Relaxed structures: P63/mmc Zn(0001) on P-31m SrSb2O6(11-20)

8 cells of Zn(0001) on 1 of SrSb2O6(11-20), with [11-20] along [0001]; the film is strained by +1.8% and +0.6% in the plane and −2.8% along its normal. The learned potential PET-MAD placed the film on the substrate, for up to three pairs of terminations. DFT then relaxed up to 6 Å on each side of the interface, with the rest of the substrate held and the rest of the film rigid, and the same atoms of each slab alone.

The interface (O42Sb14Sr7Zn40), relaxed in r2SCAN+rVV10:
103
Lattice="5.3474 0 0 0 9.1558 0 0 0 43.2" pbc="T T F"
O 1.588 1.703 6.996
O 1.588 7.448 6.993
O 1.15 4.577 7.578
Sr 0.118 9.154 8.009
Sb 2.303 3.039 8.06
Sb 2.304 6.115 8.058
O 3.579 4.576 8.324
O 3.697 1.841 8.986
O 3.698 7.312 8.985
O 1.461 2.849 9.82
O 1.457 6.308 9.815
O 1.571 -0.001 10.027
Sr 5.216 4.577 10.582
Sb 2.681 1.53 10.683
Sb 2.68 7.623 10.681
O 3.814 9.153 11.285
O 3.788 2.849 11.683
O 3.786 6.303 11.682
O 1.566 1.726 12.336
O 1.566 7.43 12.336
O 1.566 4.578 12.682
Sr 0 0 13.333
Sb 2.674 3.052 13.333
Sb 2.674 6.104 13.333
O 3.781 4.578 13.983
O 3.781 1.726 14.329
O 3.781 7.43 14.329
O 1.566 2.852 14.98
O 1.566 6.303 14.98
O 1.566 0 15.325
Sb 2.674 1.526 15.976
Sr 0 4.578 15.976
Sb 2.674 7.63 15.976
O 3.781 0 16.626
O 3.781 2.852 16.972
O 3.781 6.303 16.972
O 1.566 1.726 17.623
O 1.566 7.43 17.623
O 1.566 4.578 17.968
Sr 0 0 18.619
Sb 2.674 3.052 18.619
Sb 2.674 6.104 18.619
O 3.781 4.578 19.269
O 3.711 1.665 19.605
O 3.722 7.48 19.611
O 1.542 2.876 20.258
O 1.562 6.261 20.268
O 1.464 9.14 20.697
Sb 2.605 1.532 21.253
Sb 2.626 7.604 21.264
Sr 0.086 4.573 21.451
O 3.679 0.001 21.964
O 3.836 2.779 22.186
O 3.883 6.391 22.219
O 1.553 1.822 22.9
O 1.576 7.297 22.894
O 1.825 4.571 23.643
Sr 0.141 9.11 23.59
Sb 3.002 2.952 23.986
Sb 3.031 6.192 24.018
O 4.358 4.542 24.157
Zn 0.464 4.686 25.402
O 5.165 0.998 25.843
O 5.245 6.745 25.852
Zn 3.584 1.85 26.712
Zn 1.613 6.631 26.788
Zn 1.118 1.982 26.945
Zn 5.201 8.587 27.043
Zn 2.263 4.201 27.163
Zn 3.967 6.268 27.286
Zn 2.528 8.83 27.327
Zn 4.574 3.708 28.07
Zn 2.586 1.219 29.398
Zn 5.202 1.272 29.382
Zn 2.615 5.656 29.401
Zn 1.222 8.02 29.401
Zn 3.948 8.043 29.359
Zn 1.289 3.446 29.485
Zn 5.318 5.694 29.457
Zn 1.253 1.923 31.634
Zn 3.926 1.923 31.634
Zn 2.59 4.212 31.634
Zn 5.263 4.212 31.634
Zn 1.253 6.501 31.634
Zn 3.926 6.501 31.634
Zn 2.59 8.79 31.634
Zn 5.263 8.79 31.634
Zn 2.584 1.163 33.885
Zn 5.258 1.163 33.885
Zn 1.248 3.451 33.885
Zn 3.921 3.451 33.885
Zn 2.584 5.74 33.885
Zn 5.258 5.74 33.885
Zn 1.248 8.029 33.885
Zn 3.921 8.029 33.885
Zn 1.241 1.926 36.223
Zn 3.915 1.926 36.223
Zn 2.578 4.215 36.223
Zn 5.252 4.215 36.223
Zn 1.241 6.504 36.223
Zn 3.915 6.504 36.223
Zn 2.578 8.793 36.223
Zn 5.252 8.793 36.223

The strained slab of P63/mmc Zn(0001) alone (Zn40), relaxed in r2SCAN+rVV10:
40
Lattice="5.3474 0 0 0 9.1558 0 0 0 22.4" pbc="T T F"
Zn 1.29 1.858 6.614
Zn 3.964 1.858 6.614
Zn 2.627 4.147 6.614
Zn 5.301 4.147 6.614
Zn 1.29 6.436 6.614
Zn 3.964 6.436 6.614
Zn 2.627 8.725 6.614
Zn 5.301 8.725 6.614
Zn 2.634 1.095 8.951
Zn 5.308 1.095 8.951
Zn 1.297 3.383 8.951
Zn 3.971 3.383 8.951
Zn 2.634 5.672 8.951
Zn 5.308 5.672 8.951
Zn 1.297 7.961 8.951
Zn 3.971 7.961 8.951
Zn 1.302 1.855 11.198
Zn 3.976 1.855 11.198
Zn 2.639 4.144 11.198
Zn 5.313 4.144 11.198
Zn 1.302 6.433 11.198
Zn 3.976 6.433 11.198
Zn 2.639 8.722 11.198
Zn 5.313 8.722 11.198
Zn 2.634 1.094 13.448
Zn 5.308 1.094 13.448
Zn 1.297 3.383 13.448
Zn 3.971 3.383 13.448
Zn 2.634 5.672 13.448
Zn 5.308 5.672 13.448
Zn 1.297 7.961 13.448
Zn 3.971 7.961 13.448
Zn 1.291 1.858 15.787
Zn 3.964 1.858 15.787
Zn 2.628 4.147 15.787
Zn 5.301 4.147 15.787
Zn 1.291 6.436 15.787
Zn 3.964 6.436 15.787
Zn 2.628 8.725 15.787
Zn 5.301 8.725 15.787
